Relaxed surfaces of Fe3Sn (P63/mmc)

Miller indices refer to the conventional cell with roughly a = 5.4 Å, c = 4.4 Å. A slab's termination, or an adsorbate's site, needn't be the most stable one. Unless it was free, the lattice is the bulk crystal's, which may come from another functional.

A (0001) slab with O added as an adsorbate (36 Fe, 1 O and 12 Sn atoms, net moment 90.5 μB), relaxed in RPBE with the first 24 atoms held:
49
Lattice="0 9.59 0 -8.3051 4.795 0 0 0 20.8093" pbc="T T F"
Sn -2.768 1.598 5.54
Sn -5.537 6.393 5.54
Sn 0 6.393 5.54
Fe 0 1.488 5.973
Fe -7.016 4.051 5.973
Fe -4.057 4.051 5.973
Fe -1.479 4.051 5.973
Fe -2.768 6.283 5.973
Fe -6.826 8.846 5.973
Fe -4.248 8.846 5.973
Fe -1.289 8.846 5.973
Fe -5.537 11.078 5.973
Fe -1.262 0.729 8.022
Fe -2.768 3.337 8.022
Fe -7.043 5.524 8.022
Fe -4.031 5.524 8.022
Fe -1.506 5.524 8.022
Fe -5.537 8.132 8.022
Fe 0 8.132 8.022
Fe -6.799 10.319 8.022
Fe -4.274 10.319 8.022
Sn -5.537 3.197 8.127
Sn 0 3.197 8.127
Sn -2.768 7.992 8.127
Sn -2.758 1.593 10.18
Sn -5.547 6.388 10.18
Sn 0 6.405 10.18
Fe 0 1.461 10.335
Fe -7.04 4.065 10.335
Fe -4.016 4.053 10.268
Fe -1.502 4.085 10.268
Fe -2.787 6.247 10.268
Fe -4.289 8.848 10.268
Fe -6.804 8.88 10.268
Fe -1.265 8.86 10.335
Fe -5.518 11.042 10.268
Fe -2.719 3.306 12.313
Fe -4.082 5.497 12.313
Fe -1.504 5.582 12.313
Fe -5.586 8.102 12.313
Fe -4.223 10.292 12.313
Fe -6.801 10.377 12.313
Fe -1.386 0.8 12.398
Fe -6.919 5.595 12.398
Fe 0 7.99 12.398
Sn -5.436 3.139 12.729
Sn 0 3.312 12.729
Sn -2.869 7.934 12.729
O 0 0 13.439

A (0001) slab with O added as an adsorbate (36 Fe, 1 O and 12 Sn atoms, net moment 90.5 μB), relaxed in RPBE with the first 24 atoms held:
49
Lattice="0 9.59 0 -8.3051 4.795 0 0 0 20.8093" pbc="T T F"
Sn -2.768 1.598 5.54
Sn -5.537 6.393 5.54
Sn 0 6.393 5.54
Fe 0 1.488 5.973
Fe -7.016 4.051 5.973
Fe -4.057 4.051 5.973
Fe -1.479 4.051 5.973
Fe -2.768 6.283 5.973
Fe -6.826 8.846 5.973
Fe -4.248 8.846 5.973
Fe -1.289 8.846 5.973
Fe -5.537 11.078 5.973
Fe -1.262 0.729 8.022
Fe -2.768 3.337 8.022
Fe -7.043 5.524 8.022
Fe -4.031 5.524 8.022
Fe -1.506 5.524 8.022
Fe -5.537 8.132 8.022
Fe 0 8.132 8.022
Fe -6.799 10.319 8.022
Fe -4.274 10.319 8.022
Sn -5.537 3.197 8.127
Sn 0 3.197 8.127
Sn -2.768 7.992 8.127
Sn -5.537 6.393 10.15
Sn -2.768 1.598 10.172
Sn 0 6.393 10.172
Fe -7.024 4.075 10.303
Fe -4.049 4.075 10.303
Fe -1.539 4.085 10.28
Fe -8.288 6.264 10.303
Fe -2.786 6.264 10.303
Fe -6.8 8.841 10.303
Fe -4.273 8.841 10.303
Fe -1.23 8.88 10.28
Fe -5.537 11.01 10.28
Fe -1.267 0.796 12.326
Fe -2.824 3.3 12.326
Fe -1.501 5.591 12.326
Fe -6.86 10.289 12.326
Fe -4.214 10.289 12.326
Fe -8.249 12.889 12.326
Fe -7.02 5.537 12.431
Fe -4.054 5.537 12.431
Fe -5.537 8.106 12.431
Sn -0.101 3.255 12.726
Sn -2.668 8.05 12.726
Sn -5.537 12.67 12.726
O -5.537 6.395 13.356

A (0001) slab (36 Fe and 12 Sn atoms, net moment 90.8 μB), relaxed in RPBE with the first 24 atoms held:
48
Lattice="0 9.59 0 -8.3051 4.795 0 0 0 20.8093" pbc="T T F"
Sn -2.768 1.598 5.54
Sn -5.537 6.393 5.54
Sn 0 6.393 5.54
Fe 0 1.488 5.973
Fe -7.016 4.051 5.973
Fe -4.057 4.051 5.973
Fe -1.479 4.051 5.973
Fe -2.768 6.283 5.973
Fe -6.826 8.846 5.973
Fe -4.248 8.846 5.973
Fe -1.289 8.846 5.973
Fe -5.537 11.078 5.973
Fe -1.262 0.729 8.022
Fe -2.768 3.337 8.022
Fe -7.043 5.524 8.022
Fe -4.031 5.524 8.022
Fe -1.506 5.524 8.022
Fe -5.537 8.132 8.022
Fe 0 8.132 8.022
Fe -6.799 10.319 8.022
Fe -4.274 10.319 8.022
Sn -5.537 3.197 8.127
Sn 0 3.197 8.127
Sn -2.768 7.992 8.127
Sn -2.768 1.598 10.18
Sn -5.537 6.393 10.18
Sn 0 6.394 10.18
Fe 0 1.457 10.294
Fe -7.044 4.067 10.294
Fe -4.029 4.066 10.289
Fe -1.507 4.067 10.289
Fe -2.769 6.251 10.289
Fe -6.798 8.862 10.289
Fe -4.276 8.861 10.289
Fe -1.262 8.862 10.294
Fe -5.536 11.046 10.289
Fe -1.298 0.749 12.341
Fe -2.765 3.304 12.336
Fe -7.008 5.544 12.342
Fe -4.061 5.538 12.336
Fe -1.479 5.543 12.336
Fe -5.54 8.099 12.336
Fe 0 8.092 12.342
Fe -6.826 10.338 12.336
Fe -4.244 10.333 12.336
Sn -5.535 3.195 12.76
Sn 0 3.199 12.76
Sn -2.77 7.99 12.76
